Relaxed structures from a DFT study of F on C's site next to a vacancy of Si in SiC (P63mc)

They can include metastable forms and reference structures, such as a clean host or a free molecule. Learned potentials proposed many of the starting structures, and made any amorphous part.

A periodic cell (C199FSi199, net moment 1 μB), relaxed in DD-r2SCAN (15.1% exact exchange):
399
Lattice="15.3472 0 0 -7.6736 13.2911 0 0 0 20.0951" pbc="T T T"
Si 6.139 0 -0.002
Si 6.139 5.317 -0.002
Si 9.207 5.317 -0.001
Si 4.605 7.976 -0.001
Si 7.673 7.975 -0.001
Si 10.741 7.975 -0.002
Si -3.07 10.633 -0.002
Si 0 10.633 -0.002
Si 3.07 10.633 -0.002
Si 6.138 10.633 -0.001
C 3.07 -0.001 1.882
C 6.138 0 1.884
C 9.206 -0.001 1.881
C 1.535 2.658 1.881
C 4.605 2.658 1.884
C 7.672 2.658 1.883
C 10.741 2.658 1.881
C 13.811 2.658 1.879
C 0 5.317 1.881
C 3.071 5.317 1.883
C 6.139 5.316 1.885
C 9.207 5.317 1.884
C 12.275 5.317 1.88
C -4.606 7.975 1.883
C -1.535 7.975 1.883
C 1.535 7.975 1.884
C 4.604 7.975 1.885
C 7.673 7.975 1.885
C -6.139 10.632 1.882
C -3.07 10.632 1.884
C -0.001 10.632 1.884
C 3.069 10.631 1.883
C 6.138 10.632 1.884
C 4.603 13.29 1.881
C 7.673 13.289 1.88
Si -0.002 1.769 2.498
Si 3.072 1.77 2.503
Si 6.14 1.771 2.511
Si 9.206 1.77 2.509
Si 12.274 1.77 2.503
Si -1.538 4.43 2.497
Si 1.537 4.432 2.498
Si 4.606 4.43 2.51
Si 7.674 4.43 2.512
Si 10.741 4.43 2.508
Si -3.072 7.09 2.507
Si -0.001 7.092 2.502
Si 3.071 7.09 2.51
Si 6.139 7.089 2.512
Si 9.207 7.088 2.512
Si -4.606 9.746 2.512
Si -1.536 9.747 2.511
Si 1.535 9.748 2.512
Si 4.604 9.748 2.513
Si 7.672 9.747 2.513
Si -6.139 12.402 2.508
Si -3.07 12.404 2.511
Si -0.001 12.405 2.511
Si 3.067 12.404 2.509
Si 6.137 12.404 2.51
C -0.001 1.771 4.393
C 3.074 1.768 4.4
C 6.137 1.771 4.403
C 9.204 1.769 4.397
C 12.272 1.769 4.395
C -1.536 4.43 4.391
C 1.537 4.432 4.395
C 4.605 4.43 4.404
C 7.674 4.429 4.403
C 10.742 4.429 4.399
C -3.07 7.09 4.397
C 0 7.094 4.4
C 3.07 7.089 4.404
C 6.139 7.088 4.404
C 9.208 7.087 4.403
C -4.605 9.746 4.402
C -1.536 9.745 4.404
C 1.533 9.746 4.403
C 4.604 9.747 4.404
C 7.672 9.747 4.403
C -6.138 12.403 4.396
C -3.07 12.404 4.403
C -0.003 12.403 4.402
C 3.065 12.402 4.396
C 6.138 12.405 4.399
Si 13.8 2.65 4.987
Si 1.541 2.651 4.977
Si 4.609 2.658 5.022
Si 7.674 2.656 5.024
Si 10.735 2.655 5.019
Si -0.002 5.326 4.977
Si 3.076 5.32 5.018
Si 6.142 5.317 5.024
Si 9.209 5.315 5.026
Si 12.272 5.32 5.014
Si -1.541 7.976 5.021
Si 1.538 7.978 5.022
Si 4.607 7.978 5.025
Si 7.674 7.976 5.026
Si 10.741 7.974 5.023
Si -3.072 10.631 5.024
Si -0.001 10.632 5.024
Si 3.069 10.634 5.026
Si 6.139 10.635 5.029
Si 9.206 10.631 5.025
Si -4.606 13.283 5.022
Si -1.535 13.289 5.024
Si 1.534 13.288 5.024
Si 4.598 13.285 5.025
Si 7.674 13.283 5.02
C 0.007 0.001 6.889
C 3.066 0.002 6.909
C 12.267 0.001 6.888
C 13.804 2.648 6.912
C 1.538 2.659 6.907
C 4.6 2.657 6.909
C 7.672 2.655 6.907
C 10.739 2.65 6.891
C -3.067 5.317 6.893
C 0.003 5.317 6.908
C 3.072 5.317 6.911
C 6.14 5.315 6.909
C 9.211 5.313 6.91
C -4.604 7.972 6.907
C -1.534 7.967 6.91
C 1.533 7.97 6.909
C 4.605 7.975 6.909
C 7.674 7.974 6.909
C -3.07 10.63 6.909
C -0.002 10.629 6.908
C 3.067 10.631 6.907
C 6.138 10.638 6.911
C 9.207 10.632 6.907
C -1.538 13.289 6.908
C 1.53 13.288 6.906
Si -0.016 3.533 7.209
Si 1.521 0.869 7.528
Si 4.604 0.881 7.537
Si 7.674 0.882 7.539
Si 10.746 0.881 7.538
Si 6.143 3.543 7.536
Si 9.212 3.538 7.542
Si 12.26 3.544 7.535
Si 3.081 3.552 7.532
Si -1.552 6.198 7.529
Si 1.549 6.208 7.533
Si 4.614 6.208 7.538
Si 7.679 6.203 7.539
Si 10.744 6.2 7.542
Si -3.074 8.858 7.536
Si -0.001 8.861 7.537
Si 3.072 8.864 7.538
Si 6.142 8.867 7.541
Si 9.209 8.861 7.539
Si -4.609 11.515 7.536
Si -1.536 11.517 7.538
Si 1.535 11.518 7.539
Si 13.807 0.844 7.588
Si 4.603 11.528 7.551
Si 7.672 11.524 7.55
C 13.802 0.746 9.356
C 1.514 0.91 9.418
C 4.601 0.884 9.428
C 7.669 0.881 9.427
C 10.736 0.875 9.422
C 3.065 3.548 9.427
C 6.136 3.545 9.426
C 9.196 3.536 9.429
C 12.114 3.63 9.357
C -1.517 6.168 9.423
C 1.538 6.195 9.428
C 4.606 6.201 9.428
C 7.678 6.201 9.428
C 10.75 6.208 9.431
C 3.067 8.85 9.426
C -3.067 8.853 9.427
C -0.001 8.856 9.428
C 6.141 8.86 9.428
C 9.214 8.855 9.428
C -4.606 11.519 9.426
C -1.537 11.515 9.427
C 1.529 11.512 9.427
C 4.582 11.499 9.433
C 7.694 11.508 9.434
F 0.24 3.706 9.503
Si 12.313 0.023 10.033
Si 15.279 0.023 10.042
Si 7.676 7.975 10.049
Si 6.137 10.645 10.045
Si 1.54 13.288 10.048
Si 1.68 2.576 10.129
Si 4.626 2.65 10.056
Si 10.747 2.633 10.061
Si 7.674 2.652 10.052
Si 3.086 5.324 10.065
Si 6.147 5.317 10.052
Si 9.214 5.308 10.05
Si 12.278 5.296 10.078
Si 0.013 5.466 10.131
Si -1.534 7.982 10.057
Si 1.541 7.994 10.057
Si 4.61 7.98 10.051
Si 10.741 7.972 10.055
Si -3.069 10.633 10.051
Si 0 10.636 10.051
Si 3.069 10.631 10.051
Si 9.204 10.627 10.053
Si -4.603 13.284 10.054
Si -1.532 13.287 10.051
C -0.002 0.006 11.93
C 3.066 0.002 11.932
C 6.137 -0.001 11.933
C 9.207 -0.001 11.932
C 12.279 0.005 11.928
C 1.529 2.669 11.935
C 4.604 2.658 11.935
C 7.673 2.656 11.934
C 10.743 2.656 11.936
C -3.067 5.322 11.945
C 0.007 5.313 11.941
C 3.074 5.319 11.937
C 6.142 5.317 11.933
C 9.211 5.316 11.933
C -4.603 7.977 11.936
C -1.534 7.972 11.935
C 1.536 7.976 11.936
C 4.606 7.977 11.933
C 7.675 7.976 11.933
C -6.137 10.634 11.935
C -3.071 10.632 11.933
C -0.001 10.632 11.933
C 3.067 10.633 11.935
C 6.14 10.636 11.932
C -1.533 2.68 12.045
Si -0.063 1.791 12.542
Si 12.324 1.798 12.535
Si 3.076 1.765 12.575
Si 6.145 1.77 12.565
Si 9.219 1.772 12.562
Si -1.548 4.38 12.561
Si 1.543 4.436 12.575
Si 4.612 4.432 12.566
Si 7.68 4.429 12.561
Si 10.749 4.422 12.561
Si -3.073 7.083 12.569
Si 0.001 7.101 12.578
Si 3.076 7.096 12.567
Si 6.143 7.091 12.562
Si 9.209 7.087 12.562
Si -4.608 9.748 12.565
Si -1.536 9.75 12.564
Si 1.538 9.755 12.566
Si 4.607 9.755 12.559
Si 7.671 9.752 12.559
Si -6.156 12.411 12.558
Si -3.071 12.404 12.562
Si 0.004 12.407 12.562
Si 3.082 12.416 12.555
Si 6.134 12.419 12.554
C -6.138 12.404 14.45
C 3.068 12.404 14.449
C 0.018 1.765 14.458
C 3.071 1.774 14.454
C 6.138 1.772 14.453
C 9.205 1.772 14.452
C 12.263 1.765 14.459
C 1.534 4.431 14.454
C 4.605 4.431 14.453
C 7.675 4.431 14.451
C 10.746 4.431 14.454
C -1.533 4.46 14.469
C -3.071 7.095 14.456
C 0.002 7.093 14.457
C 3.071 7.09 14.453
C 6.14 7.089 14.451
C 9.209 7.089 14.452
C -4.605 9.748 14.453
C -1.535 9.748 14.452
C 1.534 9.748 14.454
C 4.605 9.748 14.451
C 7.673 9.748 14.451
C -3.07 12.406 14.451
C -0.001 12.405 14.451
C 6.139 12.408 14.451
Si -1.536 2.661 15.037
Si 0.001 0.006 15.07
Si 6.139 0 15.072
Si 9.211 0.001 15.069
Si 12.275 0.008 15.068
Si 1.527 2.651 15.075
Si 4.606 2.659 15.074
Si 7.677 2.658 15.071
Si 10.748 2.652 15.07
Si -3.065 5.32 15.077
Si -0.008 5.319 15.08
Si 3.069 5.317 15.075
Si 6.142 5.318 15.072
Si 9.213 5.315 15.071
Si -4.605 7.976 15.073
Si -1.538 7.977 15.075
Si 1.537 7.979 15.075
Si 4.607 7.979 15.072
Si 7.675 7.977 15.071
Si -6.14 10.635 15.07
Si -3.071 10.633 15.072
Si 0 10.635 15.072
Si 3.071 10.638 15.07
Si 6.139 10.64 15.069
Si -4.608 13.288 15.071
C -1.534 2.66 16.946
C 3.069 0.001 16.955
C 6.138 0 16.956
C 9.208 0 16.956
C 1.537 2.661 16.96
C 4.604 2.659 16.957
C 7.673 2.659 16.956
C 10.74 2.66 16.959
C 0.004 5.32 16.963
C 3.071 5.318 16.957
C 6.139 5.317 16.956
C 9.207 5.317 16.957
C 12.274 5.32 16.962
C -4.605 7.976 16.958
C -1.534 7.976 16.958
C 1.536 7.976 16.958
C 4.605 7.976 16.956
C 7.673 7.975 16.956
C -6.14 10.634 16.956
C -3.07 10.634 16.957
C 0 10.633 16.957
C 3.07 10.633 16.956
C 6.139 10.633 16.956
C -7.674 13.289 16.958
C 4.604 13.289 16.958
Si 1.532 0.887 17.581
Si 4.604 0.886 17.582
Si 7.675 0.887 17.582
Si 10.745 0.887 17.581
Si 13.811 0.89 17.576
Si -0.004 3.543 17.578
Si 3.069 3.545 17.584
Si 6.14 3.545 17.583
Si 9.209 3.545 17.583
Si 12.279 3.543 17.577
Si -1.536 6.202 17.583
Si 1.536 6.203 17.586
Si 4.606 6.204 17.583
Si 7.674 6.203 17.583
Si 10.742 6.203 17.585
Si -3.071 8.861 17.583
Si 0 8.862 17.584
Si 3.071 8.863 17.583
Si 6.139 8.863 17.582
Si 9.207 8.862 17.583
Si -4.606 11.519 17.582
Si -1.535 11.519 17.583
Si 1.536 11.52 17.582
Si 4.605 11.521 17.583
Si 7.672 11.52 17.583
C 1.535 0.886 19.473
C 4.604 0.887 19.474
C 7.673 0.886 19.474
C 10.742 0.886 19.474
C 13.812 0.886 19.471
C 0 3.545 19.473
C 3.071 3.546 19.475
C 6.138 3.545 19.474
C 9.206 3.545 19.475
C 12.277 3.544 19.472
C -1.535 6.204 19.475
C 1.537 6.204 19.476
C 4.605 6.203 19.474
C 7.673 6.203 19.475
C 10.741 6.204 19.476
C -3.07 8.861 19.475
C 0 8.861 19.475
C 3.07 8.861 19.474
C 6.139 8.861 19.474
C 9.207 8.861 19.474
C -4.605 11.519 19.474
C -1.535 11.519 19.475
C 1.534 11.519 19.474
C 4.604 11.518 19.475
C 7.673 11.518 19.474
Si 3.069 0 20.091
Si 9.208 0 20.092
Si 12.277 0 20.09
Si 15.345 -0.001 20.089
Si 1.534 2.658 20.088
Si 4.605 2.659 20.092
Si 7.673 2.658 20.093
Si 10.742 2.658 20.09
Si 13.811 2.657 20.086
Si 0 5.317 20.088
Si 3.071 5.318 20.092
Si 12.276 5.316 20.089
Si -1.535 7.975 20.092
Si 1.536 7.976 20.093
Si 9.207 10.632 20.093

A periodic cell (C199FSi199, charge -1), relaxed in DD-r2SCAN (15.1% exact exchange):
399
Lattice="15.3472 0 0 -7.6736 13.2911 0 0 0 20.0951" pbc="T T T"
Si 6.139 0.001 -0.002
Si 7.674 2.659 -0.002
Si 6.14 5.317 -0.001
Si 9.207 5.316 0
Si 4.605 7.976 -0.001
Si 7.673 7.975 0
Si 10.741 7.974 -0.002
Si -3.07 10.633 -0.001
Si 0 10.633 -0.002
Si 3.07 10.633 -0.002
Si 6.138 10.632 0
Si 9.207 10.632 -0.002
C 3.07 -0.001 1.882
C 6.138 0 1.884
C 9.206 -0.001 1.881
C 1.535 2.658 1.88
C 4.604 2.658 1.884
C 7.672 2.659 1.883
C 10.741 2.658 1.88
C 13.811 2.657 1.877
C 0 5.317 1.88
C 3.071 5.318 1.883
C 6.139 5.317 1.885
C 9.207 5.317 1.884
C 12.275 5.317 1.879
C -4.606 7.975 1.882
C -1.535 7.976 1.882
C 1.535 7.975 1.884
C 4.604 7.975 1.885
C 7.673 7.975 1.885
C -3.07 10.633 1.884
C -0.001 10.633 1.884
C 3.068 10.632 1.883
C 6.138 10.632 1.884
C 9.208 10.631 1.882
C 4.603 13.29 1.88
C 7.673 13.289 1.879
Si -0.003 1.769 2.5
Si 3.071 1.77 2.504
Si 6.14 1.772 2.513
Si 9.206 1.771 2.511
Si 12.274 1.77 2.506
Si -1.539 4.43 2.5
Si 1.536 4.432 2.499
Si 4.606 4.431 2.512
Si 7.674 4.43 2.515
Si 10.741 4.43 2.512
Si -3.072 7.09 2.509
Si -0.002 7.091 2.504
Si 3.07 7.09 2.512
Si 6.139 7.089 2.514
Si 9.207 7.088 2.515
Si -4.606 9.746 2.513
Si -1.536 9.748 2.512
Si 1.534 9.748 2.513
Si 4.604 9.748 2.515
Si 7.672 9.747 2.515
Si -6.14 12.403 2.509
Si -3.07 12.404 2.512
Si 0 12.405 2.513
Si 3.067 12.404 2.511
Si 6.137 12.404 2.512
C -0.002 1.771 4.39
C 3.073 1.769 4.4
C 6.137 1.772 4.403
C 9.204 1.77 4.396
C 12.271 1.769 4.393
C -1.537 4.43 4.39
C 1.536 4.432 4.395
C 4.604 4.43 4.404
C 7.674 4.43 4.404
C 10.743 4.43 4.399
C -3.071 7.091 4.395
C -0.001 7.093 4.4
C 3.069 7.089 4.404
C 6.138 7.089 4.404
C 9.207 7.088 4.404
C -4.605 9.746 4.402
C -1.536 9.747 4.403
C 1.533 9.746 4.403
C 4.604 9.748 4.404
C 7.672 9.747 4.404
C -6.138 12.403 4.395
C -3.071 12.405 4.403
C -0.003 12.404 4.402
C 3.065 12.403 4.396
C 6.138 12.405 4.399
Si 6.138 -0.001 5.026
Si 9.208 0 5.028
Si 13.797 2.649 4.999
Si 1.538 2.65 4.981
Si 4.607 2.658 5.024
Si 7.676 2.657 5.028
Si 10.737 2.655 5.029
Si -0.006 5.324 4.981
Si 3.074 5.319 5.02
Si 6.143 5.317 5.027
Si 9.212 5.315 5.032
Si 12.273 5.321 5.023
Si -1.543 7.976 5.024
Si 1.536 7.978 5.024
Si 4.607 7.978 5.027
Si 7.675 7.976 5.029
Si 10.741 7.974 5.027
Si -3.072 10.632 5.025
Si -0.002 10.634 5.026
Si 3.069 10.636 5.028
Si 6.139 10.637 5.032
Si 9.207 10.632 5.027
Si -4.607 13.284 5.024
Si 4.598 13.288 5.029
Si 7.674 13.285 5.023
C 0.009 0.001 6.888
C 3.066 0.003 6.909
C 6.136 0 6.908
C 12.268 0.001 6.889
C 10.739 2.649 6.889
C 13.794 2.648 6.905
C 1.534 2.66 6.908
C 4.597 2.658 6.909
C 7.671 2.657 6.908
C -3.065 5.324 6.888
C 0.001 5.315 6.908
C 3.07 5.317 6.911
C 6.139 5.316 6.91
C 9.213 5.314 6.912
C -4.605 7.974 6.907
C -1.534 7.971 6.909
C 1.531 7.969 6.909
C 4.604 7.976 6.91
C 7.673 7.975 6.91
C -6.14 10.633 6.907
C -3.071 10.633 6.908
C -0.002 10.631 6.908
C 3.067 10.632 6.908
C 6.138 10.638 6.912
C 1.53 13.289 6.906
Si -0.032 3.526 7.207
Si 1.518 0.87 7.53
Si 4.603 0.882 7.538
Si 7.676 0.886 7.54
Si 10.75 0.89 7.541
Si 6.143 3.543 7.539
Si 3.076 3.551 7.534
Si -1.557 6.197 7.53
Si 1.543 6.205 7.534
Si 4.612 6.208 7.539
Si 7.681 6.201 7.542
Si -3.075 8.858 7.537
Si -0.004 8.862 7.538
Si 3.07 8.865 7.539
Si 6.141 8.868 7.542
Si 9.21 8.862 7.542
Si -4.61 11.516 7.537
Si -1.536 11.518 7.538
Si 1.535 11.522 7.54
Si 13.809 0.85 7.596
Si 9.22 3.537 7.554
Si 12.245 3.56 7.596
Si 10.749 6.197 7.554
Si 4.603 11.533 7.554
Si 7.672 11.528 7.554
C 13.817 0.717 9.354
C 1.516 0.907 9.419
C 4.601 0.885 9.428
C 7.668 0.883 9.428
C 10.74 0.885 9.421
C 3.058 3.546 9.428
C 6.125 3.545 9.427
C 9.178 3.534 9.435
C 12.134 3.633 9.354
C -1.527 6.177 9.419
C 1.53 6.192 9.428
C 4.601 6.201 9.428
C 7.672 6.203 9.429
C 10.74 6.236 9.437
C 3.063 8.849 9.427
C -3.07 8.859 9.427
C -0.003 8.859 9.428
C 6.138 8.86 9.429
C 9.21 8.862 9.429
C -4.606 11.52 9.427
C -1.537 11.518 9.427
C 1.529 11.516 9.428
C 4.58 11.498 9.435
C 7.701 11.5 9.437
F 0.249 3.688 9.512
Si 9.223 0.009 10.044
Si 12.318 0.032 10.027
Si 15.28 0.012 10.04
Si 7.672 2.658 10.05
Si 10.791 2.678 10.027
Si 6.144 5.317 10.05
Si 9.219 5.308 10.043
Si 12.254 5.253 10.04
Si 4.607 7.98 10.05
Si 7.675 7.976 10.048
Si 0.001 10.638 10.049
Si 3.068 10.632 10.05
Si 6.136 10.647 10.043
Si -1.53 13.29 10.049
Si 1.662 2.579 10.126
Si 4.619 2.651 10.055
Si 3.08 5.323 10.064
Si -0.005 5.467 10.126
Si -1.54 7.978 10.053
Si 1.535 7.992 10.055
Si 10.734 7.976 10.053
Si -3.069 10.633 10.05
Si 9.205 10.625 10.053
Si -4.604 13.285 10.053
C 0.002 0 11.933
C 3.067 0.001 11.933
C 6.138 -0.001 11.933
C 9.209 0.001 11.93
C 12.28 0.003 11.927
C 1.531 2.665 11.937
C 4.604 2.657 11.935
C 7.671 2.656 11.935
C 10.747 2.659 11.927
C -3.069 5.319 11.933
C 0.004 5.31 11.937
C 3.072 5.318 11.937
C 6.14 5.317 11.933
C 9.21 5.317 11.933
C -4.603 7.979 11.937
C -1.535 7.972 11.933
C 1.533 7.975 11.935
C 4.604 7.976 11.933
C 7.675 7.976 11.933
C -6.135 10.632 11.937
C -3.07 10.633 11.933
C -0.002 10.633 11.933
C 3.066 10.632 11.935
C 6.14 10.635 11.933
C -1.52 2.667 12.074
Si -0.059 1.784 12.549
Si 12.325 1.8 12.527
Si -1.555 4.374 12.549
Si 3.075 1.765 12.574
Si 6.147 1.771 12.563
Si 9.227 1.779 12.55
Si 1.539 4.433 12.572
Si 4.611 4.431 12.564
Si 7.682 4.429 12.557
Si 10.754 4.42 12.552
Si -3.075 7.073 12.558
Si -0.003 7.098 12.574
Si 3.073 7.095 12.564
Si 6.142 7.091 12.559
Si 9.211 7.085 12.558
Si -4.607 9.746 12.565
Si -1.536 9.748 12.561
Si 1.537 9.754 12.563
Si 4.607 9.755 12.557
Si 7.672 9.751 12.558
Si -6.155 12.408 12.558
Si -3.069 12.404 12.561
Si 0.007 12.409 12.558
Si 3.084 12.419 12.55
Si 6.135 12.42 12.552
C 9.206 1.772 14.448
C 3.068 12.403 14.448
C 0.026 1.758 14.466
C 3.073 1.773 14.455
C 6.138 1.772 14.453
C 12.26 1.762 14.459
C 1.533 4.429 14.454
C 4.604 4.431 14.452
C 7.674 4.431 14.451
C 10.745 4.43 14.452
C -1.534 4.461 14.466
C -3.071 7.094 14.452
C 0.002 7.092 14.455
C 3.07 7.089 14.452
C 6.139 7.089 14.451
C 9.208 7.089 14.451
C -4.604 9.748 14.455
C -1.535 9.748 14.451
C 1.534 9.747 14.453
C 4.604 9.747 14.451
C 7.673 9.747 14.451
C -6.136 12.401 14.452
C -3.069 12.405 14.451
C 0 12.405 14.45
C 6.14 12.408 14.452
Si -1.535 2.658 15.024
Si 0.004 0.003 15.072
Si 6.14 0 15.07
Si 9.212 0.003 15.065
Si 12.275 0.009 15.066
Si 1.529 2.649 15.076
Si 4.607 2.658 15.072
Si 7.679 2.657 15.067
Si 10.749 2.652 15.066
Si -3.065 5.318 15.072
Si -0.011 5.317 15.076
Si 3.068 5.316 15.072
Si 6.143 5.317 15.07
Si 9.215 5.314 15.067
Si -4.604 7.974 15.069
Si -1.54 7.974 15.07
Si 1.535 7.978 15.072
Si 4.606 7.978 15.07
Si 7.676 7.976 15.069
Si -6.139 10.634 15.069
Si -3.071 10.633 15.071
Si 0 10.635 15.07
Si 3.071 10.638 15.067
Si 6.139 10.64 15.067
Si -4.607 13.287 15.07
C -1.534 2.659 16.942
C 3.07 0.001 16.956
C 6.139 0 16.956
C 9.208 0 16.954
C 1.539 2.661 16.962
C 4.605 2.659 16.957
C 7.673 2.659 16.955
C 10.74 2.66 16.958
C 0.004 5.319 16.962
C 3.071 5.317 16.957
C 6.139 5.317 16.956
C 9.207 5.317 16.956
C 12.274 5.319 16.961
C -4.605 7.975 16.957
C -1.535 7.975 16.956
C 1.535 7.975 16.957
C 4.604 7.975 16.956
C 7.673 7.975 16.956
C -6.14 10.632 16.957
C -3.069 10.633 16.957
C 0 10.633 16.956
C 3.07 10.633 16.955
C 6.139 10.632 16.956
C 4.604 13.288 16.958
C 7.674 13.287 16.961
Si 1.532 0.886 17.581
Si 4.604 0.886 17.582
Si 7.675 0.887 17.581
Si 10.745 0.888 17.579
Si 13.811 0.89 17.574
Si -0.005 3.542 17.576
Si 3.069 3.545 17.584
Si 6.141 3.544 17.582
Si 9.21 3.545 17.582
Si 12.28 3.542 17.574
Si -1.537 6.2 17.581
Si 1.535 6.203 17.584
Si 4.605 6.204 17.582
Si 7.675 6.203 17.582
Si 10.742 6.201 17.583
Si -3.071 8.86 17.582
Si 0 8.861 17.582
Si 3.07 8.863 17.582
Si 6.139 8.862 17.582
Si 9.208 8.861 17.582
Si -4.606 11.519 17.582
Si -1.535 11.519 17.583
Si 1.536 11.521 17.581
Si 4.605 11.521 17.582
Si 7.672 11.519 17.583
C 1.535 0.886 19.474
C 4.604 0.887 19.474
C 7.673 0.887 19.473
C 10.742 0.886 19.473
C 13.812 0.886 19.47
C -0.001 3.544 19.472
C 3.071 3.546 19.476
C 6.139 3.545 19.474
C 9.206 3.545 19.475
C 12.277 3.544 19.47
C -1.535 6.203 19.474
C 1.536 6.204 19.476
C 4.605 6.203 19.474
C 7.673 6.203 19.474
C 10.74 6.203 19.475
C -3.07 8.861 19.474
C 0 8.861 19.474
C 3.07 8.861 19.474
C 6.139 8.86 19.474
C 9.207 8.86 19.474
C -4.605 11.519 19.474
C -1.535 11.519 19.474
C 1.534 11.519 19.473
C 4.604 11.517 19.475
C 7.673 11.517 19.475
Si 3.069 0 20.092
Si 9.209 0 20.092
Si 12.277 0 20.09
Si 15.345 -0.001 20.089
Si 1.534 2.658 20.088
Si 4.605 2.659 20.093
Si 10.743 2.658 20.09
Si 13.81 2.657 20.087
Si -0.001 5.316 20.088
Si 3.071 5.318 20.092
Si 12.275 5.315 20.089
Si -1.535 7.975 20.092
Si 1.535 7.976 20.093
